Relaxed structures: amorphous Zr80La20 oxide

A learned potential made each cell by melting and quenching, and DFT then relaxed it at 0 K.

A cell of the glass, with its volume free (La6O63Zr27), relaxed in r2SCAN+rVV10:
96
Lattice="10.7972 0 0 0 10.7972 0 0 0 10.7972" pbc="T T T"
La 5.171 2.274 0.157
O 7.551 3.012 0.167
O 0.601 7.577 0.211
O 4.414 4.774 0.252
O 0.147 1.56 0.428
Zr 8.723 1.397 0.55
O 3.723 9.467 0.711
O 6.913 0.576 0.898
Zr 8.239 4.825 0.95
O 1.188 4.818 1.013
O 2.834 7 1.245
O 9.565 9.566 1.322
Zr 4.803 7.889 1.722
Zr 8.224 7.931 1.717
O 2.767 2.732 1.788
Zr 0.762 2.909 1.83
O 9.436 3.223 1.781
O 6.863 6.332 1.758
Zr 3.34 4.826 1.918
O 6.573 9.047 1.922
La 2.898 0.151 2.205
O 9.583 6.267 2.197
Zr 0.901 6.941 2.247
O 8.78 0.886 2.756
O 5.028 1.17 2.776
O 1.121 8.887 2.802
Zr 6.719 0.161 2.925
O 4.908 3.776 2.913
O 0.814 0.844 3.002
O 4.466 6.325 3.002
O 4.267 9.189 3.243
Zr 10.292 10.057 3.152
O 7.826 4.556 3.327
O 1.936 5.49 3.296
O 9.045 8.395 3.576
Zr 8.929 2.904 3.835
O 0.297 3.24 3.76
Zr 5.954 5.304 3.811
Zr 8.941 6.304 4.351
O 7.087 1.784 4.461
Zr 4.57 2.413 4.545
O 0.157 6.756 4.531
O 6.977 6.88 4.583
O 3.347 0.625 4.692
O 6.915 9.911 4.752
O 2.872 3.375 4.978
Zr 1.029 4.875 5.014
O 9.59 4.571 5.227
Zr 4.073 9.524 5.188
O 10.098 10.334 5.25
La 1.156 1.419 5.402
O 5.686 4.107 5.454
O 9.553 1.996 5.568
Zr 8.133 0.444 5.934
O 4.864 7.726 5.923
O 2.381 8.839 6.014
Zr 6.91 8.195 6.244
O 8.777 7.145 6.303
O 2.114 5.943 6.394
La 10.79 8.346 6.361
O 0.835 3.467 6.524
O 4.672 2.067 6.721
O 5.203 10.138 6.775
Zr 9.652 3.42 7.238
Zr 3.33 7.311 7.246
O 7.983 9.718 7.221
O 7.734 1.908 7.304
Zr 6.347 3.296 7.276
La 3.053 3.822 7.489
O 2.144 1.111 7.57
O 7.91 4.608 7.581
O 4.513 5.76 7.76
Zr 4.027 0.354 8.109
O 10.401 5.238 8.08
O 6.803 7.407 8.152
O 10.306 2.039 8.471
O 10.128 7.921 8.534
O 3.489 9.069 8.562
Zr 8.632 6.336 8.659
O 5.306 3.612 8.922
O 2.299 6.679 9.074
O 5.625 0.694 9.223
Zr 1.211 1.472 9.423
O 1.624 3.61 9.381
La 6.765 9.549 9.5
Zr 5.374 5.79 9.583
Zr 0.794 5.422 9.813
O 1.182 10.023 9.877
O 8.892 10.748 9.868
O 3.2 1.294 9.955
O 7.249 5.484 10.021
Zr 10.144 9.147 10.15
Zr 2.553 8.39 10.297
O 9.641 5.403 10.433
O 5.022 7.576 10.458
O 8.377 7.931 10.455

A cell of the glass, with its volume free (La8O66Zr27), relaxed in r2SCAN+rVV10:
101
Lattice="11.1247 0 0 0 11.1247 0 0 0 11.1247" pbc="T T T"
O 4.494 0.595 0.038
O 10.607 9.445 0.006
O 2.804 7.042 0.266
O 9.31 1.032 0.443
La 4.625 2.87 0.429
Zr 7.557 5.945 0.584
O 2.177 10.357 0.724
Zr 8.048 2.682 0.895
Zr 0.113 1.731 1.036
O 1.939 2.508 1.123
O 5.564 6.555 1.214
Zr 9.737 8.206 1.501
O 6.755 4.195 1.633
O 0.679 7.763 1.702
O 9.573 5.979 1.767
O 8.185 9.441 1.794
O 9.936 3.248 1.853
O 1.181 5.052 2.005
O 3.84 4.714 2.153
La 5.883 8.837 2.211
Zr 2.686 6.737 2.311
O 7.254 1.476 2.362
O 0.202 0.441 2.515
O 3.358 8.582 2.563
O 3.88 1.858 2.826
O 7.331 6.63 2.842
Zr 2.486 3.408 2.865
Zr 10.595 4.838 3.078
Zr 5.755 5.27 3.182
La 2.513 10.661 3.157
La 9.064 11.067 3.242
O 5.027 10.594 3.634
Zr 5.719 1.417 3.688
O 0.553 3.238 3.848
O 9.721 8.474 3.763
O 4.189 6.457 3.949
O 5.834 3.441 4.149
O 1.54 6.626 4.085
O 6.866 8.717 4.502
O 9.832 5.97 4.598
O 7.356 0.307 4.848
O 2.904 3.965 4.811
Zr 7.985 7.044 4.806
Zr 0.103 7.783 4.917
O 0.996 9.608 5.031
O 6.582 5.611 5.174
O 10.025 0.508 5.417
O 1.882 1.186 5.432
Zr 3.001 5.896 5.485
Zr 5.828 10.049 5.613
O 5.148 1.401 5.668
Zr 1.093 3.12 5.791
O 3.695 10.274 6.096
Zr 6.041 3.519 6.247
O 1.113 5.13 6.253
Zr 0.524 11.001 6.404
O 7.798 2.562 6.48
Zr 8.442 0.653 6.744
O 5.287 8.345 6.73
O 2.3 7.451 6.772
O 10.693 7.676 6.811
O 4.42 5.19 6.865
O 7.798 7.331 6.878
Zr 3.607 1.141 7.007
O 10.929 2.51 7.288
O 2.466 2.923 7.284
O 6.939 10.565 7.281
Zr 3.526 8.886 7.637
O 6.845 4.682 7.729
Zr 6.068 6.551 7.651
O 4.939 2.674 7.812
O 10.207 10.467 7.844
Zr 0.721 6.293 7.902
O 1.774 0.484 8
La 8.735 3.614 8.547
O 10.086 5.553 8.539
O 4.273 10.939 8.503
Zr 3.691 4.166 8.585
O 4.233 7.147 8.614
La 9.096 7.962 8.716
O 8.589 1.224 8.764
Zr 1.066 2.474 8.941
O 1.684 4.704 9.015
O 2.522 9.287 9.428
O 3.025 2.342 9.704
O 6.7 6.695 9.663
O 0.52 7.344 9.652
La 6.327 11.084 9.739
O 8.259 9.816 9.829
Zr 9.795 11.032 9.86
Zr 2.857 0.15 10.143
O 10.794 3.16 10.208
O 4.584 4.814 10.187
O 0.675 0.818 10.273
O 6.732 2.203 10.636
Zr 4.722 7.147 10.565
O 8.492 4.435 10.807
La 10.981 5.339 10.928
O 8.973 7.252 10.987
O 5.351 8.969 10.964
Zr 1.414 8.636 11.069

A cell of the glass, with its volume free (La6O65Zr28), relaxed in r2SCAN+rVV10:
99
Lattice="10.8736 0 0 0 10.8736 0 0 0 10.8736" pbc="T T T"
O 8.913 1.476 0.092
O 0.613 10.827 0.126
Zr 5.73 5.884 0.169
O 3.982 4.475 0.685
O 0.923 2.852 0.754
O 5.506 10.151 0.891
Zr 7.484 9.861 0.989
O 9.453 4.28 1.241
Zr 3.88 8.838 1.352
Zr 1.807 0.902 1.462
O 5.086 2.118 1.531
Zr 8.71 6.215 1.544
O 7.304 7.996 1.637
O 4.704 6.955 1.707
O 10.454 7.177 1.723
La 7.507 2.769 1.842
O 6.652 5.142 1.877
O 1.629 5.19 1.908
O 2.039 8.133 1.856
O 3.338 10.651 2.168
O 7.437 0.408 2.43
O 9.655 2.175 2.679
Zr 0.297 3.58 2.675
Zr 5.278 0.422 2.855
O 2.181 2.477 2.954
La 3.968 4.103 3.085
Zr 1.221 6.928 3.21
O 0.828 0.308 3.268
Zr 6.148 7.185 3.282
O 5.217 9.059 3.286
O 8.153 6.578 3.501
O 10.472 5.252 3.649
Zr 9.739 0.522 3.832
O 5.945 2.569 3.784
O 8.721 9.666 4.304
O 5.124 5.753 4.446
O 3.943 0.685 4.487
O 1.976 5.345 4.521
O 2.858 7.75 4.588
O 0.343 2.794 4.755
O 0.167 7.971 4.771
Zr 1.984 1.242 4.908
O 6.216 0.144 4.992
Zr 8.995 7.656 5.031
O 8.746 1.433 5.354
O 6.807 7.568 5.367
O 3.517 2.888 5.472
Zr 0.127 4.702 5.534
O 10.867 0.164 5.646
Zr 5.448 2.037 5.589
La 4.433 9.391 5.622
Zr 2.818 6.437 6.104
O 2.275 10.344 6.163
Zr 7.891 10.54 6.159
O 9.733 6.157 6.287
O 6.299 3.812 6.425
Zr 5.945 5.89 6.354
Zr 0.609 9.187 6.543
O 9.138 8.856 6.719
Zr 10.274 1.769 6.891
O 1.53 1.965 6.932
O 9.863 3.712 6.964
O 1.497 4.997 7.03
O 4.102 5.052 7.004
O 4.6 7.406 7.014
O 6.662 1.431 7.263
Zr 2.934 3.47 7.424
O 2.015 7.856 7.386
O 6.53 9.66 7.384
O 8.968 0.472 7.805
O 7.465 5.797 7.797
O 4.263 1.935 8.152
Zr 9.553 5.422 8.275
O 4.14 9.973 8.28
Zr 6.828 3.369 8.378
O 0.319 9.848 8.465
Zr 5.813 0.235 8.683
La 2.188 0.427 8.857
Zr 3.664 8.003 8.884
La 7.734 8.066 8.862
O 10.803 1.771 9.006
O 9.905 7.196 8.994
O 8.573 3.764 9.236
O 2.715 3.534 9.456
O 5.589 4.414 9.564
Zr 9.638 0.077 9.704
O 0.148 4.807 9.753
O 7.34 10.3 9.801
O 6.276 1.958 9.867
O 2.516 6.605 9.945
O 5.368 7.55 9.851
O 2.915 9.172 10.402
Zr 4.454 2.715 10.506
Zr 10.122 3.072 10.453
O 7.733 6.243 10.601
La 0.57 8.27 10.693
O 3.131 1.235 10.776
Zr 1.994 4.895 10.766
O 9.264 9.261 10.848

A cell of the glass, with its volume free (La8O68Zr28), relaxed in r2SCAN+rVV10:
104
Lattice="11.2332 0 0 0 11.2332 0 0 0 11.2332" pbc="T T T"
La 0.72 7.724 0.06
O 2.676 3.874 0.289
Zr 1.237 2.383 0.418
O 7.889 1.844 0.573
O 2.782 9.573 0.664
O 7.401 10.054 0.717
Zr 9.037 0.235 0.853
O 5.094 3.68 1.014
O 2.863 6.652 0.962
O 2.693 0.977 1.078
O 10.415 9.675 1.08
O 8.075 7.26 1.436
O 10.871 1.074 1.565
Zr 1.094 10.669 1.552
La 9.657 5.072 1.694
O 5.579 8.431 1.71
Zr 6.713 2.839 1.908
O 0.44 3.489 1.978
Zr 3.466 4.816 1.984
O 5.679 0.903 2.095
O 7.287 4.787 2.073
Zr 3.511 8.316 2.168
O 1.343 8.778 2.361
Zr 9.264 8.677 2.495
O 10.584 7.064 2.665
Zr 6.372 10.235 2.713
Zr 3.764 0.882 2.796
O 8.504 10.869 2.808
O 3.404 2.919 2.909
O 4.712 6.268 2.866
Zr 6.708 6.638 2.941
O 4.25 10.132 3.037
O 9.12 2.921 3.161
O 1.51 0.396 3.33
Zr 10.993 2.083 3.409
O 7.477 8.566 3.593
O 6.279 2.825 3.887
O 2.733 5.12 3.856
O 2.875 7.968 4.077
O 10.29 9.25 4.147
Zr 0.699 8.042 4.172
O 7.849 5.67 4.362
O 6.435 10.951 4.673
O 3.774 1.239 4.846
O 1.003 2.898 4.836
Zr 7.879 3.496 4.807
Zr 2.916 3.292 4.872
O 10.565 0.972 5.143
Zr 3.755 6.538 5.145
O 5.702 7.011 5.207
O 1.049 6.368 5.293
La 8.724 10.613 5.366
O 9.794 4.07 5.638
La 1.674 0.208 5.9
O 1.135 9.14 5.873
O 8.248 1.837 6
Zr 5.352 0.56 6.11
O 3.972 4.681 6.05
O 9.394 7.061 6.064
Zr 7.407 6.408 6.247
O 6.944 4.395 6.43
Zr 10.827 5.719 6.402
Zr 10.11 2.388 6.736
O 4.12 10.318 6.705
O 2.797 2.398 6.823
O 7.264 8.339 7.005
O 3.525 7.563 7.109
O 5.637 2.134 7.335
Zr 5.255 4.066 7.5
Zr 5.45 8.969 7.532
O 9.813 10.505 7.474
O 6.484 10.786 7.589
O 0.456 1.433 7.74
O 0.2 4.164 7.696
Zr 1.664 8.42 7.735
O 0.261 6.942 7.922
O 5.911 6.073 8.104
La 9.389 8.243 8.239
O 1.767 10.439 8.183
O 8.829 5.643 8.255
Zr 1.795 2.987 8.375
O 9.188 2.727 8.502
O 3.525 4.227 8.859
La 7.315 1.37 9.125
Zr 11.036 11.067 9.052
O 11.163 9.078 9.443
O 6.077 3.748 9.484
Zr 10.136 4.45 9.467
O 2.411 8.095 9.622
O 5.276 8.864 9.561
Zr 7.24 5.567 9.722
La 3.899 6.495 9.715
O 2.657 1.898 9.821
O 7.998 7.542 9.948
La 3.305 10.811 10.041
O 9.236 0.109 10.075
O 0.264 3.023 10.058
O 5.18 1.159 10.253
Zr 4.369 2.944 10.474
O 0.899 0.181 10.786
O 8.577 4.471 10.752
O 10.904 5.739 10.876
O 5.833 6.414 10.967
Zr 6.66 8.34 11.154

A cell of the glass, with its volume free (La6O65Zr28), relaxed in r2SCAN+rVV10:
99
Lattice="10.9354 0 0 0 10.9354 0 0 0 10.9354" pbc="T T T"
O 10.014 5.168 0.15
Zr 2.258 8.548 0.198
O 6.542 10.163 0.249
O 1.822 1.374 0.389
O 7.895 1.951 0.676
O 7.38 4.537 0.65
La 5.666 7.364 0.667
O 4.524 4.923 0.861
O 8.032 7.457 1.249
O 3.252 10.163 1.229
Zr 1.057 3.198 1.403
Zr 5.805 3.238 1.409
O 3.248 7.319 1.516
O 5.059 1.285 1.733
Zr 8.707 5.72 1.854
La 9.817 8.964 2.02
O 1.231 9.07 2.075
Zr 1.725 0.259 2.24
Zr 6.112 10.617 2.189
O 10.679 0.572 2.362
Zr 9.083 1.815 2.469
O 10.149 3.611 2.493
O 1.66 4.792 2.455
O 8.131 10.781 2.607
Zr 3.667 5.409 2.75
O 10.314 6.623 2.665
O 5.256 8.909 2.651
O 2.098 2.158 2.832
O 5.383 6.414 2.778
O 7.254 2.838 2.988
O 4.631 3.587 2.993
Zr 3.243 8.642 3.193
O 7.759 5.436 3.594
O 2.178 6.811 3.821
O 2.742 10.528 3.942
Zr 0.358 5.466 3.969
O 8.76 8.636 4.118
O 6.057 0.099 4.229
La 4.209 1.635 4.171
O 8.935 1.681 4.553
La 6.25 7.184 4.657
Zr 7.774 3.741 4.754
O 3.995 5.258 4.845
Zr 7.992 10.567 4.759
O 3.986 8.095 4.98
O 9.742 4.608 5.125
O 0.213 7.05 5.381
O 6.092 2.753 5.738
O 1.454 4.73 5.739
O 9.871 10.354 5.726
Zr 2.675 6.646 5.798
O 0.912 1.488 5.97
Zr 9.661 8.2 5.982
O 7.237 9.023 6.011
O 3.528 2.559 6.132
O 6.713 5.19 6.057
Zr 4.719 4.231 6.435
Zr 9.942 1.37 6.535
O 7.644 0.55 6.697
O 8.57 3.1 6.703
Zr 1.781 3.116 7.012
O 4.67 6.364 7.014
O 8.657 6.692 7.003
La 1.893 10.305 7.055
Zr 9.766 4.888 7.153
O 2.487 8.004 7.27
O 10.903 8.697 7.512
Zr 6.929 2.238 7.653
Zr 6.552 9.828 7.715
O 4.454 9.808 7.78
O 10.844 2.961 7.955
O 3.147 4.383 7.951
Zr 6.758 5.96 7.998
O 10.639 0.252 8.164
O 5.796 3.926 8.232
O 0.287 5.658 8.261
O 6.33 7.933 8.403
O 2.27 1.519 8.515
Zr 4.113 7.79 8.488
O 8.343 4.824 8.762
O 6.222 0.687 8.886
O 8.335 9.691 8.89
O 8.426 2.029 9.079
Zr 10.376 9.311 9.282
O 5.23 6.083 9.553
O 1.493 10.043 9.649
Zr 0.592 1.328 9.661
O 2.569 6.847 9.812
Zr 3.999 4.441 9.864
Zr 0.769 5.877 10.088
Zr 7.945 0.334 10.241
La 4.06 0.444 10.224
O 4.157 8.827 10.257
Zr 8.778 3.615 10.393
O 4.844 2.736 10.481
O 0.168 7.867 10.64
O 1.936 4.227 10.655
O 9.88 10.747 10.74
O 10.496 2.594 10.905

A cell of the glass, with its volume free (La8O68Zr28), relaxed in r2SCAN+rVV10:
104
Lattice="11.131 0 0 0 11.131 0 0 0 11.131" pbc="T T T"
O 3.674 0.678 0.188
O 8.837 9.931 0.199
Zr 5.403 1.649 0.682
O 4.169 6.673 0.701
Zr 6.822 9.4 0.828
O 0.231 6.338 0.95
Zr 2.925 9.856 0.905
Zr 5.339 4.984 1.012
O 8.038 7.591 0.953
Zr 10.089 7.973 1.024
La 10.448 0.39 1.121
Zr 2.262 6.16 1.346
O 9.737 2.665 1.439
O 4.79 9.282 1.36
O 6.328 3.202 1.852
O 10.981 9.365 2.033
O 2.332 8.21 2.052
O 3.573 4.603 2.203
O 7.912 0.554 2.333
O 5.132 0.832 2.501
Zr 8.232 2.566 2.644
O 5.946 6.131 2.593
O 2.449 10.798 2.606
O 9.75 7.109 2.913
O 6.852 9 2.943
O 8.195 4.771 2.981
Zr 7.78 6.947 3.009
La 10.51 4.845 3.188
O 1.528 5.749 3.184
O 1.971 2.305 3.414
La 4.371 7.81 3.43
O 11.074 0.274 3.477
Zr 3.521 1.012 3.744
Zr 0.999 9.655 3.682
Zr 6.71 10.974 3.91
Zr 2.652 4.333 4.098
O 9.715 2.518 4.209
La 6.081 4.346 4.35
O 7.112 1.838 4.565
O 4.186 5.662 4.646
O 4.144 2.829 4.715
Zr 0.488 1.672 4.815
O 4.933 0.073 4.926
O 0.755 3.737 4.935
O 7.254 6.66 4.926
O 2.19 8.402 4.882
O 10.792 9.066 5.222
O 2.139 11.108 5.17
O 10.218 5.754 5.505
O 4.749 8.663 5.546
O 7.567 10.02 5.522
O 7.912 4.139 5.74
O 1.82 5.727 5.887
Zr 8.64 2.285 6.031
Zr 0.408 7.253 6.123
O 10.094 0.679 6.324
Zr 2.987 9.568 6.435
Zr 8.36 5.985 6.453
La 5.216 1.78 6.646
Zr 9.375 9.744 6.61
O 1.145 2.082 6.779
Zr 0.711 4.247 6.998
La 3.942 5.999 6.953
O 5.548 4.161 7.126
O 9.518 7.73 7.053
Zr 6.071 8.975 7.098
O 7.404 1.461 7.37
O 9.893 3.289 7.368
O 1.659 8.32 7.42
O 6.776 7.143 7.485
O 4.649 10.665 7.623
O 2.635 4.108 7.757
O 0.267 6.093 7.939
O 4.317 8.117 7.968
O 7.791 9.608 8.069
O 1.962 10.711 8.053
Zr 0.323 0.974 8.221
O 10.551 10.193 8.336
O 7.991 4.969 8.354
O 4.459 2.081 8.857
Zr 6.115 4.182 9.092
O 0.442 3.85 9.19
O 4.394 5.568 9.238
Zr 3.49 0.296 9.266
Zr 1.037 9.008 9.335
La 8.047 0.339 9.408
Zr 9.352 3.585 9.367
O 1.898 1.65 9.503
La 8.123 7.159 9.539
Zr 2.799 3.455 9.604
O 10.053 1.543 9.663
O 7.465 2.787 9.895
Zr 4.312 7.544 9.949
Zr 0.437 5.806 9.983
O 3.373 9.462 10.005
O 10.555 7.866 10.074
O 2.042 7.306 10.153
O 6.166 8.408 10.262
O 9.627 5.281 10.372
O 6.577 5.504 10.631
O 4.675 3.431 10.888
O 1.08 10.281 10.902
O 6.374 0.117 10.993
O 2.036 4.766 10.961
